Relaxed structures from a DFT study of MoOBr4 adsorbed on Mo/Si-terminated tetragonal MoSi2(110)

They can include metastable forms and reference structures, such as a clean host or a free molecule. Learned potentials proposed many of the starting structures, and made any amorphous part.

A slab (Br4Mo29OSi56), relaxed in rev-vdW-DF2 with the first 42 atoms held:
90
Lattice="12.0174 0 0 -6.0044 10.4182 0 0 0 25" pbc="T T F"
Si 10.746 0.245 6
Mo 8.155 0.744 6
Si 5.564 1.243 6
Si 3.021 1.733 6
Mo 0.43 2.232 6
Si 9.857 2.732 6
Si 7.314 3.222 6
Mo 4.723 3.721 6
Si 2.132 4.22 6
Si -0.411 4.71 6
Mo -3.002 5.209 6
Si 6.424 5.708 6
Si 3.881 6.198 6
Mo 1.29 6.697 6
Si -1.301 7.197 6
Si -3.844 7.686 6
Mo 5.583 8.186 6
Si 2.992 8.685 6
Si 0.449 9.175 6
Mo -2.142 9.674 6
Si -4.733 10.173 6
Mo 0 0 8.274
Si 9.426 0.499 8.274
Si 6.884 0.989 8.274
Mo 4.293 1.488 8.274
Si 1.702 1.988 8.274
Si -0.841 2.477 8.274
Mo 8.585 2.977 8.274
Si 5.994 3.476 8.274
Si 3.451 3.966 8.274
Mo 0.86 4.465 8.274
Si -1.731 4.964 8.274
Si 7.744 5.454 8.274
Mo 5.153 5.953 8.274
Si 2.562 6.452 8.274
Si 0.019 6.942 8.274
Mo -2.572 7.441 8.274
Si 6.854 7.941 8.274
Si 4.312 8.431 8.274
Mo 1.721 8.93 8.274
Si -0.871 9.429 8.274
Si -3.413 9.919 8.274
Mo 8.155 0.756 10.526
Mo 0.431 2.233 10.546
Mo 4.725 3.711 10.523
Mo 9.011 5.2 10.52
Mo 1.286 6.685 10.523
Mo 5.585 8.19 10.517
Mo -2.137 9.685 10.524
Si 10.744 0.237 10.578
Si 5.579 1.241 10.582
Si 3.037 1.733 10.558
Si 9.843 2.734 10.556
Si 7.3 3.227 10.581
Si 2.137 4.224 10.563
Si -0.413 4.716 10.559
Si 6.426 5.707 10.566
Si 3.877 6.201 10.565
Si -1.294 7.202 10.567
Si -3.845 7.682 10.561
Si 2.993 8.684 10.558
Si 0.448 9.177 10.567
Si -4.734 10.164 10.575
Mo 5.155 5.96 12.705
Mo -2.572 7.441 12.706
Mo 1.722 8.93 12.706
Mo 0.002 0.009 12.819
Si 9.378 0.469 12.806
Mo 4.248 1.503 12.767
Si 1.729 1.94 12.779
Si -0.883 2.444 12.78
Mo 8.634 2.975 12.761
Si 3.509 4.01 12.79
Mo 0.853 4.427 12.841
Si -1.759 5.016 12.778
Si 2.515 6.476 12.84
Si 0.055 6.952 12.84
Si 6.832 7.904 12.811
Si 4.331 8.387 12.804
Si -0.891 9.444 12.846
Si -3.388 9.874 12.797
Si 6.907 0.997 12.864
Si 5.982 3.479 12.868
Si 7.762 5.447 12.852
Mo 0.471 2.44 14.947
O 0.83 4.239 14.853
Br 3.079 1.811 15.318
Br 9.837 2.853 15.316
Br 5.967 10.249 15.413
Br 0.508 2.624 17.483

A slab (Br4Mo29OSi56), relaxed in rev-vdW-DF2 with the first 42 atoms held:
90
Lattice="12.0174 0 0 -6.0044 10.4182 0 0 0 25" pbc="T T F"
Si 10.746 0.245 6
Mo 8.155 0.744 6
Si 5.564 1.243 6
Si 3.021 1.733 6
Mo 0.43 2.232 6
Si 9.857 2.732 6
Si 7.314 3.222 6
Mo 4.723 3.721 6
Si 2.132 4.22 6
Si -0.411 4.71 6
Mo -3.002 5.209 6
Si 6.424 5.708 6
Si 3.881 6.198 6
Mo 1.29 6.697 6
Si -1.301 7.197 6
Si -3.844 7.686 6
Mo 5.583 8.186 6
Si 2.992 8.685 6
Si 0.449 9.175 6
Mo -2.142 9.674 6
Si -4.733 10.173 6
Mo 0 0 8.274
Si 9.426 0.499 8.274
Si 6.884 0.989 8.274
Mo 4.293 1.488 8.274
Si 1.702 1.988 8.274
Si -0.841 2.477 8.274
Mo 8.585 2.977 8.274
Si 5.994 3.476 8.274
Si 3.451 3.966 8.274
Mo 0.86 4.465 8.274
Si -1.731 4.964 8.274
Si 7.744 5.454 8.274
Mo 5.153 5.953 8.274
Si 2.562 6.452 8.274
Si 0.019 6.942 8.274
Mo -2.572 7.441 8.274
Si 6.854 7.941 8.274
Si 4.312 8.431 8.274
Mo 1.721 8.93 8.274
Si -0.871 9.429 8.274
Si -3.413 9.919 8.274
Mo 8.155 0.745 10.515
Mo 0.425 2.221 10.531
Mo 4.725 3.7 10.525
Mo -2.999 5.211 10.524
Mo 1.286 6.694 10.527
Mo 5.585 8.207 10.529
Mo -2.141 9.686 10.537
Si -4.74 10.175 10.545
Si 10.742 0.252 10.582
Si 5.574 1.239 10.575
Si 3.023 1.732 10.556
Si 9.848 2.734 10.557
Si 7.307 3.227 10.571
Si 2.129 4.231 10.572
Si -0.42 4.714 10.575
Si 6.423 5.707 10.562
Si 3.882 6.2 10.561
Si -1.294 7.192 10.579
Si -3.842 7.671 10.575
Si 2.997 8.683 10.562
Si 0.457 9.171 10.552
Mo 8.578 2.973 12.713
Mo 5.152 5.957 12.706
Mo 1.726 8.935 12.708
Si -3.494 9.825 12.746
Mo 0.011 0.006 12.821
Si 9.381 0.495 12.823
Si 6.907 1.006 12.827
Mo 4.247 1.481 12.827
Si 1.7 2.042 12.751
Si -0.889 2.478 12.795
Si 3.495 4.021 12.8
Mo 0.872 4.44 12.762
Si -1.753 4.964 12.842
Si 7.774 5.444 12.834
Si 2.529 6.462 12.841
Mo -2.577 7.455 12.762
Si 6.806 7.893 12.819
Si 4.322 8.411 12.819
Si -0.804 9.418 12.774
Si 5.956 3.481 12.851
Si 0.047 6.934 12.851
O 4.06 1.392 14.836
Mo 2.322 0.79 14.889
Br 1.387 3.313 15.282
Br -2.868 8.659 15.272
Br 5.848 10.375 15.415
Br 2.533 0.855 17.426

A slab (Br4Mo29OSi56, net moment 0.4 μB), relaxed in rev-vdW-DF2 with the first 42 atoms held:
90
Lattice="12.0174 0 0 -6.0044 10.4182 0 0 0 25" pbc="T T F"
Si 10.746 0.245 6
Mo 8.155 0.744 6
Si 5.564 1.243 6
Si 3.021 1.733 6
Mo 0.43 2.232 6
Si 9.857 2.732 6
Si 7.314 3.222 6
Mo 4.723 3.721 6
Si 2.132 4.22 6
Si -0.411 4.71 6
Mo -3.002 5.209 6
Si 6.424 5.708 6
Si 3.881 6.198 6
Mo 1.29 6.697 6
Si -1.301 7.197 6
Si -3.844 7.686 6
Mo 5.583 8.186 6
Si 2.992 8.685 6
Si 0.449 9.175 6
Mo -2.142 9.674 6
Si -4.733 10.173 6
Mo 0 0 8.274
Si 9.426 0.499 8.274
Si 6.884 0.989 8.274
Mo 4.293 1.488 8.274
Si 1.702 1.988 8.274
Si -0.841 2.477 8.274
Mo 8.585 2.977 8.274
Si 5.994 3.476 8.274
Si 3.451 3.966 8.274
Mo 0.86 4.465 8.274
Si -1.731 4.964 8.274
Si 7.744 5.454 8.274
Mo 5.153 5.953 8.274
Si 2.562 6.452 8.274
Si 0.019 6.942 8.274
Mo -2.572 7.441 8.274
Si 6.854 7.941 8.274
Si 4.312 8.431 8.274
Mo 1.721 8.93 8.274
Si -0.871 9.429 8.274
Si -3.413 9.919 8.274
Mo 8.151 0.755 10.511
Mo 0.413 2.244 10.519
Si 2.108 4.23 10.529
Mo -2.998 5.216 10.512
Mo 5.588 8.187 10.511
Mo -2.137 9.67 10.504
Si 10.734 0.246 10.556
Si 5.582 1.244 10.569
Si 3.01 1.7 10.558
Si 9.845 2.733 10.564
Si 7.309 3.236 10.569
Mo 4.732 3.722 10.557
Si -0.416 4.712 10.595
Si 6.423 5.71 10.578
Si 3.882 6.204 10.644
Mo 1.294 6.682 10.552
Si -1.287 7.195 10.553
Si -3.846 7.691 10.556
Si 2.985 8.689 10.55
Si 0.451 9.18 10.559
Si -4.739 10.168 10.551
Si 3.319 3.79 12.619
Mo 4.258 1.422 12.733
Mo 8.556 3.009 12.719
Mo -2.552 7.446 12.691
Mo 1.72 8.95 12.71
Mo 5.994 10.407 12.696
Si 9.394 0.524 12.823
Si 6.888 0.978 12.828
Si 1.625 1.909 12.824
Si -0.86 2.468 12.812
Mo 0.871 4.412 12.826
Si -1.756 4.966 12.821
Si 7.785 5.488 12.789
Mo 5.161 6.017 12.839
Si 0.022 6.98 12.83
Si 6.876 7.978 12.804
Si 4.288 8.482 12.79
Si -0.887 9.415 12.805
Si -3.411 9.882 12.792
Si 6.013 3.382 13.022
Si 2.532 6.54 12.986
O 5.47 4.437 14.264
Mo 3.425 4.884 14.78
Br 3.513 2.162 15.199
Br 4.674 7.135 15.255
Br 0.897 4.718 15.449
Br 3.944 4.656 17.27
